Relaxed crystal structures

MoMn4Ru3 (P-6m2), relaxed in r2SCAN:
{"group": "P-6m2", "cell": {"a": 5.476, "c": 4.295}, "sites": [["Mo", "1a", 0, 0, 0], ["Mn", "3j", 0.502, 0.498, 0], ["Mn", "1d", "1/3", "2/3", 0.5], ["Ru", "3k", 0.8309, 0.1691, 0.5]]}

Mo2MnRu3Al2 (Pn-3m), relaxed in r2SCAN:
{"group": "Pn-3m", "origin": 2, "cell": {"a": 6.082}, "sites": [["Mn", "2a", 0.25, 0.25, 0.25], ["Mo", "4b", 0, 0, 0], ["Al", "4c", 0.5, 0.5, 0.5], ["Ru", "6d", 0.25, 0.75, 0.75]]}

Mo2MnRu3Zn2 (Pn-3m), relaxed in r2SCAN:
{"group": "Pn-3m", "origin": 2, "cell": {"a": 6.077}, "sites": [["Mn", "2a", 0.25, 0.25, 0.25], ["Mo", "4b", 0, 0, 0], ["Zn", "4c", 0.5, 0.5, 0.5], ["Ru", "6d", 0.25, 0.75, 0.75]]}

Mo3Mn2Ru4Zn2Al (I4/mmm), relaxed in r2SCAN:
{"group": "I4/mmm", "cell": {"a": 4.296, "c": 18.169}, "sites": [["Mo", "2a", 0, 0, 0], ["Al", "2b", 0, 0, 0.5], ["Zn", "4e", 0, 0, 0.1694], ["Mo", "4e", 0, 0, 0.3326], ["Mn", "4d", 0, 0.5, 0.25], ["Ru", "8g", 0, 0.5, 0.0825]]}

TiMoMnRu3Ga2 (Cmme), relaxed in r2SCAN:
{"group": "Cmme", "cell": {"a": 8.607, "b": 8.551, "c": 6.084}, "sites": [["Mo", "4c", 0, 0, 0], ["Ti", "4f", 0.25, 0.25, 0.5], ["Ga", "4e", 0.25, 0.25, 0], ["Ga", "4d", 0, 0, 0.5], ["Mn", "4g", 0, 0.25, 0.2454], ["Ru", "4g", 0, 0.25, 0.7522], ["Ru", "8l", 0.25, 0, 0.2487]]}

MoCrRu4ZnAl (P4/mmm), relaxed in PBEsol:
{"group": "P4/mmm", "cell": {"a": 4.241, "c": 5.943}, "sites": [["Cr", "1a", 0, 0, 0], ["Zn", "1c", 0.5, 0.5, 0], ["Mo", "1d", 0.5, 0.5, 0.5], ["Al", "1b", 0, 0, 0.5], ["Ru", "4i", 0, 0.5, 0.2467]]}

ScMoFeRu3Ga2 (Cmme), relaxed in PBEsol:
{"group": "Cmme", "cell": {"a": 8.569, "b": 8.506, "c": 6.087}, "sites": [["Mo", "4c", 0, 0, 0], ["Sc", "4f", 0.25, 0.25, 0.5], ["Ga", "4e", 0.25, 0.25, 0], ["Ga", "4d", 0, 0, 0.5], ["Fe", "4g", 0, 0.25, 0.23], ["Ru", "4g", 0, 0.25, 0.7592], ["Ru", "8l", 0.25, 0, 0.2416]]}

ScMo3Mn2Ru6Ga4 (R-3m), relaxed in r2SCAN:
{"group": "R-3m", "cell": {"a": 8.639, "c": 10.638}, "sites": [["Sc", "3a", 0, 0, 0], ["Ga", "3b", 0, 0, 0.5], ["Mo", "9e", 0.5, 0, 0], ["Ga", "9d", 0.5, 0, 0.5], ["Mn", "6c", 0, 0, 0.2574], ["Ru", "18h", 0.1704, 0.8296, 0.0841]]}

TiMoMnRu3Ga2 (Cmme), relaxed in PBEsol:
{"group": "Cmme", "cell": {"a": 8.526, "b": 8.44, "c": 6.012}, "sites": [["Mo", "4c", 0, 0, 0], ["Ti", "4f", 0.25, 0.25, 0.5], ["Ga", "4e", 0.25, 0.25, 0], ["Ga", "4d", 0, 0, 0.5], ["Mn", "4g", 0, 0.25, 0.2416], ["Ru", "4g", 0, 0.25, 0.7495], ["Ru", "8l", 0.25, 0, 0.2492]]}

TiMoFeRu3GaGe (P4/nmm), relaxed in r2SCAN:
{"group": "P4/nmm", "origin": 1, "cell": {"a": 4.254, "c": 12.008}, "sites": [["Fe", "2a", 0, 0, 0], ["Ru", "2b", 0, 0, 0.5], ["Ru", "4f", 0, 0, 0.2451], ["Ti", "2c", 0, 0.5, 0.116], ["Ga", "2c", 0, 0.5, 0.3694], ["Mo", "2c", 0, 0.5, 0.6282], ["Ge", "2c", 0, 0.5, 0.8896]]}

TiMo2Fe2Ru4Zn2Sb (I4/mmm), relaxed in r2SCAN:
{"group": "I4/mmm", "cell": {"a": 4.309, "c": 18.116}, "sites": [["Ti", "2a", 0, 0, 0], ["Sb", "2b", 0, 0, 0.5], ["Zn", "4e", 0, 0, 0.1714], ["Mo", "4e", 0, 0, 0.3237], ["Fe", "4d", 0, 0.5, 0.25], ["Ru", "8g", 0, 0.5, 0.0878]]}

NbMoFeRu3ZnSn (P4/nmm), relaxed in PBEsol:
{"group": "P4/nmm", "origin": 1, "cell": {"a": 4.339, "c": 12.191}, "sites": [["Fe", "2a", 0, 0, 0], ["Ru", "2b", 0, 0, 0.5], ["Ru", "4f", 0, 0, 0.2554], ["Nb", "2c", 0, 0.5, 0.1259], ["Zn", "2c", 0, 0.5, 0.3758], ["Mo", "2c", 0, 0.5, 0.617], ["Sn", "2c", 0, 0.5, 0.8806]]}

TiMo2Mn2Ru4Zn2Sb (I4/mmm), relaxed in r2SCAN:
{"group": "I4/mmm", "cell": {"a": 4.341, "c": 18.306}, "sites": [["Ti", "2a", 0, 0, 0], ["Sb", "2b", 0, 0, 0.5], ["Zn", "4e", 0, 0, 0.1696], ["Mo", "4e", 0, 0, 0.3287], ["Mn", "4d", 0, 0.5, 0.25], ["Ru", "8g", 0, 0.5, 0.0863]]}
